Relaxed structures from a DFT study of interstitial H near the interface of amorphous Al2O3 on amorphous In3GaZn2O8

They can include metastable forms and reference structures, such as a clean host or a free molecule. Learned potentials proposed many of the starting structures, and made any amorphous part.

A periodic cell (Al52Ga10HIn30O158Zn20, charge +1), relaxed in HSE06:
271
Lattice="11 0 0 0 11 0 0 0 26.1985" pbc="T T T"
Ga 5.071 5.179 0.025
O 0.345 10.071 0.18
O 7.492 9.383 0.299
In 8.106 3.586 0.445
In 2.4 3.679 0.698
O 5.545 7.032 0.675
Zn 6.961 0.201 0.803
Zn 3.618 0.336 0.787
O 5.947 3.178 0.991
O 9.101 5.23 1.094
In 3.378 7.498 1.144
In 9.368 9.086 1.112
O 1.236 7.735 1.156
O 3.691 5.245 1.277
In 0.014 6.021 1.446
Zn 10.955 2.345 1.635
O 9.089 2.297 1.697
O 3.247 9.682 1.761
O 3.264 2.046 1.909
Zn 1.298 9.761 1.958
O 0.922 3.943 2.279
H 6.208 6.623 2.256
O 5.842 0.166 2.394
O 9.469 7.513 2.459
O 0.834 0.784 2.593
O 8.856 10.526 2.571
In 5.385 2.181 2.694
Zn 8.438 5.788 2.837
O 6.502 6.074 3.018
O 3.893 7.282 3.132
Zn 4.298 5.271 3.325
Ga 2.328 1.541 3.486
Zn 8.886 2.752 3.55
Ga 10.295 0.062 3.586
O 0.582 6.502 3.628
In 4.231 9.463 3.611
O 0.262 9.449 3.668
O 7.165 1.991 3.929
O 4.871 3.605 4.055
O 9.414 4.537 4.076
Ga 10.251 7.758 4.162
In 7.249 10.777 4.169
O 3.5 0.356 4.309
In 0.67 4.441 4.319
Zn 2.338 7.074 4.341
O 6.104 9.039 4.281
O 10.039 1.526 4.609
O 2.733 5.242 4.775
O 1.78 2.597 4.886
In 6.519 7.1 4.896
O 8.612 7.223 5.093
O 2.96 8.687 5.247
Zn 1.23 9.519 5.41
In 6.323 2.974 5.578
O 8.877 10.223 5.561
O 6.897 5.08 5.763
O 10.906 8.126 5.935
Zn 4.36 0.584 6.044
O 6.378 0.56 6.011
In 9.009 4.98 6.133
In 3.071 3.969 6.283
O 0.182 4.885 6.298
O 5.139 6.97 6.41
In 9.158 1.095 6.492
Zn 1.176 1.616 6.529
O 4.524 2.492 6.556
O 8.112 2.983 6.751
In 8.979 8.474 6.906
O 1.172 10.687 6.894
Zn 0.41 6.596 7.111
In 3.868 8.325 7.184
Zn 5.853 5.459 7.388
O 10.605 2.113 7.463
O 4.329 10.352 7.605
O 9.405 6.423 7.686
O 2.142 2.825 7.767
O 1.813 7.792 7.901
O 7.207 8.761 7.953
In 6.459 10.78 8.003
O 4.154 4.728 8.128
Ga 0.953 9.498 8.247
O 8.387 0.573 8.405
In 4.027 2.544 8.69
O 10.201 9.142 8.786
O 5.96 1.728 8.919
In 7.78 2.789 8.858
O 6.833 4.813 8.967
In 0.369 3.009 9.124
Zn 8.646 5.599 9.28
O 4.384 8.095 9.27
O 9.439 3.841 9.726
Zn 2.271 7.55 9.861
In 6.562 8.169 9.866
O 1.846 9.664 9.856
In 3.99 10.142 9.894
O 3.285 1.086 9.989
In 4.801 5.209 10.098
In 9.245 0.111 10.227
O 6.115 10.203 10.17
O 10.883 1.298 10.315
Ga 10.143 8.067 10.35
O 1.797 3.776 10.397
O 8.492 7.218 10.409
O 0.519 6.933 10.649
Zn 1.53 0.445 10.672
O 4.609 3.259 10.721
Zn 5.953 1.67 10.937
O 7.959 1.703 10.895
O 3.198 6.336 11.069
O 5.997 6.534 11.134
O 9.833 9.529 11.522
Ga 2.967 2.804 11.56
In 9.2 2.996 11.89
In 1.405 5.338 11.855
O 3.728 9.557 12.031
Zn 7.839 6.428 12.156
O 2.095 1.343 12.309
In 4.479 7.507 12.294
O 10.831 4.016 12.438
O 7.944 4.566 12.631
O 5.345 1.231 12.7
O 6.226 8.563 12.719
O 2.897 4.134 12.834
Zn 5.518 10.348 12.824
O 10.018 1.416 13.294
Ga 9.913 8.973 13.306
O 8.687 7.592 13.509
Ga 0.835 1.453 13.596
O 0.614 8.394 13.749
In 2.454 9.454 13.664
O 0.883 5.682 14.013
O 3.399 7.537 14.007
Ga 5.904 2.045 14.219
Al 10.956 4.23 14.163
O 5.678 3.887 14.264
Al 7.515 4.216 14.302
Zn 3.844 4.471 14.369
O 7.711 2.419 14.463
In 7.122 8.517 14.596
O 1.341 10.967 14.565
O 0.943 2.893 14.73
O 6.356 10.461 14.692
O 9.414 9.941 14.822
Al 0.739 7.097 14.957
O 9.457 4.485 15.072
In 9.144 1.082 15.203
O 7.285 5.686 15.383
O 3.047 9.377 15.736
Al 3.627 7.626 15.849
O 5.257 1.571 15.94
O 4.041 5.764 15.903
O 10.197 7.261 15.869
O 5.613 7.675 15.941
Al 8.974 5.968 15.972
O 1.911 6.871 16.224
Al 6.156 0.066 16.307
O 3.011 3.519 16.279
Al 9.753 8.969 16.301
Al 1.808 10.53 16.262
Al 5.757 5.851 16.392
Al 1.225 2.637 16.483
O 8.068 8.476 16.617
O 10.393 2.057 16.668
Al 2.378 5.183 16.692
O 7.84 0.4 16.791
O 2.053 1.144 16.883
O 0.273 9.731 16.933
Al 4.54 2.867 16.955
O 0.652 4.301 17.045
O 5.727 4.182 17.228
Al 9.788 3.579 17.37
O 5.49 9.848 17.4
Al 6.525 8.273 17.478
O 8.906 5.169 17.558
O 8.05 2.892 17.802
O 3.838 7.748 17.855
O 6.62 6.411 17.954
Al 7.27 4.46 18.084
O 2.575 10.268 18.227
Al 7.928 1.242 18.334
Al 4.063 9.403 18.318
O 2.539 5.295 18.446
O 4.2 2.033 18.453
Al 2.54 1.142 18.703
Al 0.811 9.625 18.664
O 1.425 2.566 18.829
Al 2.67 6.964 18.918
Al 1.094 4.365 19.069
O 1.298 8.007 19.144
O 6.472 0.631 19.153
O 10.2 3.493 19.174
O 6.802 8.552 19.235
O 10.131 9.099 19.274
O 9.324 0.902 19.374
O 0.04 5.758 19.452
O 0.765 0.193 19.58
Al 10.887 1.856 19.555
Al 7.197 6.826 19.669
O 7.474 4.74 19.842
Al 9.427 5.044 19.917
Al 10.646 7.445 19.9
Al 5.069 1.564 19.954
O 8.906 6.806 20.021
O 4.508 9.374 20.125
Al 6.368 10.02 20.245
Al 9.477 10.37 20.263
O 3.323 0.911 20.403
O 3.382 6.807 20.521
O 5.895 6.404 20.831
O 1.833 4.307 20.909
O 5.879 2.839 20.981
O 7.951 10.22 21.048
Al 6.135 4.639 21.227
Al 4.792 7.789 21.235
O 0.446 1.89 21.296
O 5.54 0.371 21.353
Al 3.789 10.52 21.443
Al 0.959 0.168 21.458
O 9.825 4.631 21.605
Al 2.91 5.523 21.62
O 0.129 7.431 21.617
O 2.099 9.794 21.573
O 10.405 10.404 21.743
O 6.135 8.771 21.961
Al 1.357 3.102 22.101
O 4.359 4.655 22.227
Al 6.477 1.646 22.318
Al 1.673 8.129 22.396
Al 0.068 5.754 22.503
O 3.634 8.108 22.625
Al 7.519 9.576 22.624
O 8.128 2.289 22.711
O 7.19 4.886 22.701
O 1.839 6.279 22.805
Al 8.805 4.088 22.94
O 2.753 2.442 23.055
O 0.586 4.035 23.338
O 3.953 10.86 23.268
O 1.026 0.399 23.439
Al 10.422 10 23.434
O 6.935 0.035 23.529
Al 4.136 3.445 23.493
O 8.939 8.919 23.462
O 5.514 2.357 23.669
O 9.756 5.896 23.739
Al 2.658 0.846 23.864
O 0.7 8.783 23.865
Al 6.582 5.752 24.088
Al 8.602 1.586 24.291
Al 4.066 7.798 24.267
Al 5.366 10.682 24.325
O 4.918 6.247 24.439
Al 9.196 7.397 24.388
O 9.836 0.347 24.553
O 9.303 3.366 24.602
O 7.475 7.116 24.759
O 5.309 8.985 24.841
Al 0.018 3.836 24.966
Al 0.545 0.601 25.34
O 4.061 3.598 25.308
O 6.609 4.501 25.323
O 2.741 7.988 25.376
O 2.365 0.661 25.549
Al 5.719 2.456 25.511
O 7.463 1.736 25.637
Al 0.933 8.398 25.635
O 5.153 0.697 25.772
O 10.165 7.789 25.797
O 0.453 2.326 25.873
Al 6.486 8.122 25.86
O 0.905 4.944 25.997

A periodic cell (Al52Ga10HIn30O158Zn20, charge +1), relaxed in HSE06:
271
Lattice="11 0 0 0 11 0 0 0 26.1985" pbc="T T T"
O 0.297 10.078 0.178
In 8.226 3.57 0.282
O 7.633 9.609 0.254
Zn 3.539 0.319 0.692
In 2.641 3.736 0.712
O 5.591 7.342 0.683
Ga 5.787 5.448 1.046
Zn 7.798 0.546 1.058
O 6.038 3.164 1.056
In 3.501 7.517 1.099
O 1.346 7.813 1.138
In 9.436 9.069 1.056
O 9.381 4.948 1.218
In 0.013 6.196 1.286
O 3.922 5.264 1.405
O 9.045 2.095 1.613
Zn 10.977 2.294 1.579
H 5.723 10.511 1.705
O 3.359 9.691 1.767
O 3.403 1.955 1.868
Zn 1.375 9.757 1.942
O 6.163 0.186 2.229
O 9.451 7.454 2.348
O 1.28 3.451 2.438
O 0.883 0.682 2.587
O 8.896 10.486 2.585
In 5.371 2.153 2.698
Zn 8.491 5.619 2.801
O 6.555 5.694 2.764
O 3.851 7.253 3.171
Ga 2.319 1.649 3.41
Zn 4.146 5.177 3.43
Zn 8.844 2.606 3.504
O 0.538 6.372 3.499
Ga 10.373 0.001 3.568
O 0.248 9.342 3.638
In 4.112 9.363 3.724
O 7.114 1.853 3.913
O 4.785 3.504 4.125
O 9.437 4.351 4.057
Ga 10.204 7.647 4.08
O 6.086 8.959 4.114
O 3.597 0.386 4.218
In 0.651 4.327 4.278
Zn 2.24 7.015 4.29
In 7.295 10.634 4.274
O 9.998 1.421 4.605
In 6.453 6.914 4.577
O 2.66 5.201 4.81
O 8.54 7.131 4.939
O 1.797 2.503 4.968
O 2.846 8.62 5.274
Zn 1.1 9.426 5.438
In 6.299 2.872 5.586
O 8.879 10.119 5.622
O 6.891 4.972 5.673
O 10.842 7.971 5.858
Zn 4.333 0.513 6.023
O 6.367 0.463 6.02
In 8.992 4.836 6.102
O 0.152 4.814 6.249
O 5.16 6.923 6.219
In 3.056 3.878 6.281
In 9.2 1 6.54
Zn 1.187 1.546 6.59
O 4.513 2.397 6.592
O 8.088 2.878 6.744
In 8.916 8.32 6.855
O 1.052 10.618 6.897
Zn 0.389 6.503 7.087
In 3.878 8.202 7.137
Zn 5.855 5.446 7.282
O 10.593 2.126 7.452
O 9.349 6.316 7.624
O 4.318 10.245 7.554
O 2.131 2.779 7.818
O 1.779 7.713 7.875
O 7.179 8.683 7.922
In 6.454 10.711 8.014
O 4.152 4.713 8.055
Ga 0.917 9.417 8.257
O 8.382 0.52 8.438
In 4.022 2.489 8.701
O 10.174 9.02 8.747
O 5.96 1.675 8.938
In 7.762 2.748 8.859
O 6.801 4.793 8.9
In 0.347 2.974 9.152
O 4.392 7.971 9.197
Zn 8.614 5.552 9.264
O 9.406 3.8 9.739
Zn 2.22 7.484 9.838
In 6.557 8.087 9.828
O 1.837 9.589 9.844
In 3.983 10.033 9.847
O 3.325 0.979 9.947
In 4.762 5.218 10.026
O 6.1 10.111 10.139
In 9.225 0.11 10.283
O 10.916 1.216 10.269
Ga 10.108 8.032 10.348
O 1.754 3.79 10.418
O 8.471 7.161 10.401
Zn 1.582 0.415 10.655
O 4.561 3.259 10.693
O 0.478 6.897 10.657
Zn 5.909 1.648 10.939
O 7.937 1.691 10.924
O 3.172 6.319 11.054
O 5.97 6.494 11.123
O 9.802 9.498 11.517
Ga 2.94 2.866 11.588
In 9.142 3.003 11.947
In 1.362 5.348 11.884
O 3.726 9.52 12.006
Zn 7.809 6.443 12.177
O 2.094 1.378 12.282
In 4.465 7.463 12.299
O 10.796 4.005 12.469
O 5.337 1.21 12.701
O 7.913 4.586 12.657
O 6.206 8.524 12.744
Zn 5.5 10.318 12.825
O 2.886 4.179 12.86
O 10.018 1.401 13.286
Ga 9.905 8.977 13.316
O 8.678 7.599 13.52
Ga 0.839 1.466 13.587
O 0.609 8.398 13.741
In 2.457 9.442 13.651
O 0.848 5.693 14.022
O 3.392 7.528 14.011
Ga 5.904 2.036 14.213
Al 10.934 4.234 14.195
O 5.663 3.877 14.28
Al 7.489 4.23 14.329
O 7.716 2.426 14.434
Zn 3.834 4.478 14.409
O 1.364 10.977 14.537
In 7.113 8.522 14.615
O 0.928 2.893 14.741
O 6.352 10.473 14.688
O 9.415 9.955 14.829
Al 0.73 7.112 14.963
O 9.433 4.493 15.104
In 9.153 1.101 15.212
O 7.265 5.713 15.391
O 3.064 9.398 15.715
O 5.258 1.591 15.94
O 4.041 5.792 15.926
O 10.191 7.281 15.872
Al 3.628 7.648 15.859
Al 8.955 5.999 15.983
O 5.612 7.7 15.963
O 1.911 6.902 16.221
Al 1.827 10.553 16.243
Al 6.154 0.084 16.305
O 3.01 3.553 16.279
Al 9.758 8.989 16.313
Al 5.752 5.882 16.425
Al 1.218 2.669 16.508
O 8.07 8.494 16.629
O 10.379 2.096 16.689
Al 2.368 5.217 16.706
O 7.834 0.438 16.788
O 2.049 1.167 16.867
O 0.292 9.751 16.912
Al 4.545 2.899 16.951
O 0.645 4.352 17.023
O 5.729 4.213 17.25
Al 9.772 3.632 17.371
O 5.501 9.874 17.406
Al 6.53 8.301 17.502
O 8.887 5.217 17.571
O 8.038 2.94 17.822
O 3.843 7.781 17.869
O 6.611 6.443 17.987
Al 7.261 4.505 18.134
O 2.591 10.295 18.206
Al 7.916 1.284 18.331
Al 4.078 9.436 18.334
O 4.193 2.066 18.442
O 2.532 5.337 18.458
Al 0.833 9.66 18.645
Al 2.533 1.17 18.692
O 1.426 2.62 18.785
Al 2.69 6.999 18.947
Al 1.087 4.413 19.085
O 6.465 0.675 19.158
O 10.201 3.546 19.173
O 1.317 8.048 19.153
O 10.143 9.138 19.236
O 9.326 0.939 19.347
O 6.808 8.59 19.254
O 0.787 0.257 19.526
Al 10.883 1.905 19.518
O 0.032 5.804 19.456
Al 7.207 6.862 19.706
Al 5.058 1.615 19.948
O 7.489 4.807 19.892
Al 10.656 7.492 19.9
Al 9.427 5.091 19.956
O 8.918 6.866 20.053
O 4.52 9.432 20.131
Al 9.469 10.402 20.221
Al 6.366 10.067 20.268
O 3.335 0.945 20.392
O 3.412 6.836 20.548
O 5.875 2.931 20.949
O 1.814 4.368 20.919
O 5.919 6.466 20.89
O 7.965 10.264 21.041
O 0.449 1.952 21.256
Al 6.116 4.724 21.345
Al 4.804 7.84 21.276
Al 0.96 0.238 21.407
O 5.565 0.456 21.377
O 2.081 9.871 21.539
Al 3.784 10.555 21.457
O 9.832 4.663 21.637
Al 2.927 5.551 21.648
O 0.159 7.487 21.607
O 10.417 10.452 21.68
O 6.139 8.866 21.956
Al 1.348 3.149 22.105
O 4.342 4.638 22.239
Al 6.463 1.8 22.255
Al 1.704 8.192 22.371
Al 0.101 5.806 22.505
O 3.616 8.287 22.59
Al 7.554 9.6 22.613
O 8.132 2.335 22.704
O 1.868 6.35 22.811
O 7.16 4.915 22.869
O 2.742 2.454 23.023
Al 8.807 4.151 22.997
O 3.961 10.943 23.262
O 0.979 0.448 23.399
O 0.643 4.097 23.376
O 8.992 8.953 23.415
Al 10.463 10.039 23.363
Al 4.122 3.448 23.537
O 7.04 0.09 23.56
O 5.563 2.416 23.686
O 9.8 5.982 23.716
O 0.732 8.845 23.847
Al 2.623 0.876 23.851
Al 8.381 1.333 24.164
O 4.981 6.454 24.169
Al 4.139 7.934 24.215
Al 6.566 5.872 24.267
Al 5.392 10.819 24.316
Al 9.246 7.458 24.367
O 9.785 0.318 24.51
O 9.331 3.536 24.627
O 7.55 7.266 24.824
O 5.379 9.133 24.797
Al 0.066 3.849 25
Al 0.466 0.609 25.293
O 4.008 3.397 25.32
O 2.813 8.095 25.352
O 2.267 0.607 25.515
O 7.446 1.789 25.59
Al 5.615 2.444 25.604
Al 1.028 8.47 25.596
O 6.712 4.875 25.707
O 5.07 0.743 25.765
O 0.352 2.293 25.848
O 10.284 7.721 25.79
Al 6.571 8.357 25.845
O 1.007 4.875 26.123

A periodic cell (Al52Ga10HIn30O158Zn20, charge -1), relaxed in HSE06:
271
Lattice="11 0 0 0 11 0 0 0 26.1985" pbc="T T T"
O 7.577 9.47 0.176
O 0.312 10.057 0.195
In 8.159 3.529 0.416
H 7.078 5.535 0.593
Zn 3.618 0.398 0.735
In 2.741 3.851 0.667
Zn 6.916 0.223 0.756
O 5.456 7.615 0.824
O 6.101 3.069 1.059
O 9.29 5.114 1.13
In 3.372 7.606 1.129
O 1.247 7.718 1.134
In 9.362 9.082 1.095
Ga 5.799 5.848 1.353
In 0.13 5.967 1.44
O 3.975 5.353 1.479
Zn 0.109 2.484 1.561
O 9.243 2.305 1.711
O 3.222 9.768 1.765
O 3.337 2.085 1.912
Zn 1.302 9.823 1.939
O 1.123 4.025 2.291
O 5.877 0.113 2.454
O 9.426 7.519 2.464
O 0.888 0.852 2.571
O 8.869 10.512 2.596
In 5.431 2.156 2.721
Zn 8.438 5.761 2.766
O 6.489 5.889 3.095
O 3.854 7.373 3.17
Ga 10.342 0.146 3.475
Ga 2.385 1.594 3.469
Zn 8.925 2.748 3.529
Zn 4.19 5.232 3.504
O 0.58 6.537 3.65
O 0.26 9.49 3.648
In 4.281 9.501 3.568
O 7.21 1.992 3.959
O 9.449 4.531 4.079
Ga 10.219 7.781 4.143
O 4.794 3.513 4.151
In 7.274 10.748 4.17
O 3.502 0.374 4.319
In 0.671 4.473 4.323
Zn 2.316 7.152 4.34
O 6.099 9.035 4.375
O 10.064 1.5 4.633
In 6.485 7.047 4.827
O 1.792 2.624 4.89
O 2.718 5.314 4.877
O 8.591 7.197 5.108
O 2.956 8.742 5.286
Zn 1.21 9.553 5.384
In 6.331 2.938 5.607
O 8.809 10.196 5.644
O 6.885 5.042 5.813
O 10.883 8.148 5.926
Zn 4.353 0.568 6.044
O 6.367 0.571 6.022
In 8.994 5 6.109
In 3.093 3.921 6.27
O 0.161 4.88 6.314
O 5.166 6.971 6.427
In 9.15 1.077 6.488
Zn 1.157 1.617 6.504
O 4.529 2.461 6.619
O 8.129 2.966 6.773
In 8.936 8.453 6.902
O 1.177 10.691 6.898
Zn 0.403 6.606 7.079
In 3.874 8.325 7.165
Zn 5.846 5.456 7.405
O 10.604 2.051 7.496
O 4.327 10.354 7.633
O 9.396 6.433 7.696
O 2.13 2.817 7.769
O 1.798 7.786 7.904
O 7.203 8.772 8.018
In 6.453 10.781 8.002
O 4.152 4.718 8.156
Ga 0.943 9.49 8.232
O 8.373 0.573 8.416
In 4.015 2.543 8.712
O 10.194 9.156 8.807
O 5.955 1.721 8.942
In 7.78 2.777 8.861
O 6.83 4.801 8.997
In 0.373 3.002 9.114
Zn 8.64 5.593 9.275
O 4.362 8.093 9.279
O 9.444 3.836 9.724
Zn 2.28 7.534 9.845
In 6.546 8.181 9.905
O 1.829 9.67 9.851
In 3.967 10.145 9.883
O 3.263 1.096 10.019
In 4.819 5.189 10.111
In 9.258 0.089 10.203
O 6.08 10.215 10.212
Ga 10.144 8.056 10.348
O 10.865 1.317 10.358
O 1.803 3.754 10.399
O 8.492 7.209 10.421
Zn 1.506 0.436 10.684
O 4.614 3.247 10.746
O 0.525 6.929 10.654
Zn 5.962 1.643 10.943
O 7.964 1.675 10.903
O 3.198 6.317 11.071
O 5.991 6.531 11.152
O 9.83 9.519 11.526
Ga 2.969 2.771 11.565
In 1.412 5.319 11.845
In 9.218 2.971 11.866
O 3.702 9.55 12.034
Zn 7.843 6.401 12.15
O 2.083 1.32 12.329
In 4.46 7.504 12.293
O 10.838 3.999 12.424
O 7.925 4.533 12.588
O 5.321 1.23 12.704
O 6.207 8.567 12.711
O 2.881 4.103 12.842
Zn 5.498 10.348 12.808
O 10.01 1.413 13.311
Ga 9.896 8.965 13.305
O 8.666 7.585 13.502
Ga 0.826 1.44 13.617
O 0.598 8.384 13.74
In 2.436 9.448 13.667
O 0.874 5.673 13.999
O 3.381 7.524 14.004
Al 10.948 4.218 14.148
Ga 5.887 2.041 14.221
O 5.666 3.883 14.244
Al 7.512 4.208 14.271
Zn 3.828 4.459 14.374
O 7.692 2.412 14.464
In 7.099 8.513 14.589
O 1.32 10.949 14.579
O 0.924 2.885 14.743
O 6.336 10.46 14.688
O 9.4 9.934 14.819
Al 0.721 7.085 14.944
O 9.419 4.502 14.981
In 9.126 1.081 15.21
O 7.258 5.692 15.336
O 3.03 9.363 15.729
O 10.176 7.251 15.848
Al 3.608 7.612 15.85
O 5.235 1.566 15.938
O 4.023 5.753 15.9
Al 8.95 5.954 15.924
O 5.591 7.664 15.927
O 1.891 6.861 16.209
Al 6.136 0.06 16.308
O 2.991 3.516 16.282
Al 9.736 8.958 16.298
Al 1.796 10.514 16.28
Al 5.746 5.837 16.374
Al 1.2 2.636 16.507
O 8.046 8.473 16.6
O 10.365 2.064 16.675
Al 2.345 5.176 16.693
O 7.823 0.397 16.783
O 2.031 1.137 16.879
O 0.252 9.717 16.934
Al 4.52 2.863 16.958
O 0.619 4.308 17.029
O 5.721 4.17 17.208
Al 9.768 3.573 17.41
O 5.461 9.829 17.375
O 8.876 5.148 17.494
Al 6.505 8.259 17.465
O 8.03 2.882 17.82
O 3.81 7.732 17.847
O 6.61 6.397 17.929
Al 7.257 4.458 18.086
O 2.549 10.251 18.2
Al 7.9 1.23 18.337
Al 4.041 9.389 18.312
O 4.175 2.036 18.45
O 2.509 5.292 18.441
Al 2.512 1.133 18.709
Al 0.793 9.618 18.675
O 1.393 2.57 18.797
Al 2.654 6.953 18.934
O 6.439 0.614 19.119
Al 1.079 4.367 19.102
O 1.276 7.992 19.136
O 10.175 3.492 19.195
O 6.782 8.537 19.207
O 10.115 9.091 19.268
O 9.305 0.889 19.361
O 0.004 5.748 19.46
O 0.752 0.198 19.569
Al 10.863 1.847 19.554
Al 7.172 6.809 19.666
O 7.477 4.753 19.835
Al 10.623 7.437 19.911
Al 5.053 1.556 19.953
Al 9.399 5.038 19.985
O 8.883 6.81 20.023
O 4.467 9.356 20.097
Al 6.332 9.984 20.25
Al 9.45 10.358 20.256
O 3.307 0.896 20.378
O 3.346 6.78 20.535
O 5.837 6.384 20.773
O 1.824 4.303 20.895
O 5.886 2.84 20.956
O 7.929 10.2 21.025
Al 4.757 7.766 21.236
O 5.523 0.356 21.316
O 0.412 1.899 21.276
Al 6.109 4.652 21.281
Al 3.755 10.502 21.436
Al 0.923 0.176 21.498
O 2.054 9.791 21.531
O 0.104 7.429 21.623
O 9.803 4.63 21.654
Al 2.9 5.503 21.661
O 10.37 10.389 21.736
O 6.117 8.765 21.869
Al 1.341 3.096 22.09
O 4.343 4.617 22.25
Al 6.497 1.631 22.295
Al 1.662 8.141 22.391
Al 0.054 5.752 22.541
O 3.601 8.162 22.593
Al 7.471 9.552 22.607
O 8.115 2.325 22.716
O 7.166 4.988 22.702
O 1.823 6.3 22.807
O 2.737 2.424 22.988
Al 8.744 4.143 23.019
O 3.927 10.871 23.233
O 0.641 4.066 23.334
O 1.03 0.435 23.384
O 8.867 8.84 23.444
Al 10.332 9.922 23.412
O 6.953 0.048 23.451
Al 4.133 3.372 23.508
O 5.458 2.206 23.621
Al 2.652 0.863 23.849
O 9.741 5.875 23.77
O 0.673 8.805 23.846
Al 4.096 7.87 24.242
Al 8.638 1.591 24.275
Al 6.485 5.625 24.263
Al 5.372 10.83 24.277
O 4.956 6.388 24.382
Al 9.13 7.343 24.438
O 9.835 0.289 24.497
O 9.397 3.331 24.581
O 5.364 9.098 24.7
O 7.457 7.028 24.9
Al 0.115 3.78 24.967
O 6.747 4.105 25.061
Al 0.526 0.555 25.297
O 4.024 3.367 25.281
O 2.74 8.083 25.342
O 2.34 0.555 25.512
Al 5.776 2.581 25.504
O 7.539 1.646 25.638
Al 0.931 8.41 25.615
O 5.186 0.728 25.795
O 0.445 2.254 25.825
O 10.175 7.781 25.778
Al 6.483 8.257 25.776
O 1.06 4.876 25.991
